Relaxed crystal structures

Ca5Ni3 (I4/mcm), relaxed in r2SCAN:
{"group": "I4/mcm", "cell": {"a": 7.405, "c": 14.381}, "sites": [["Ca", "4c", 0, 0, 0], ["Ca", "16l", 0.1749, 0.6749, 0.1418], ["Ni", "4a", 0, 0, 0.25], ["Ni", "8h", 0.3916, 0.8916, 0]]}

Ca5Ni3 (I4/mcm), relaxed in revTPSS:
{"group": "I4/mcm", "cell": {"a": 7.371, "c": 14.239}, "sites": [["Ca", "4c", 0, 0, 0], ["Ca", "16l", 0.174, 0.674, 0.1422], ["Ni", "4a", 0, 0, 0.25], ["Ni", "8h", 0.3901, 0.8901, 0]]}
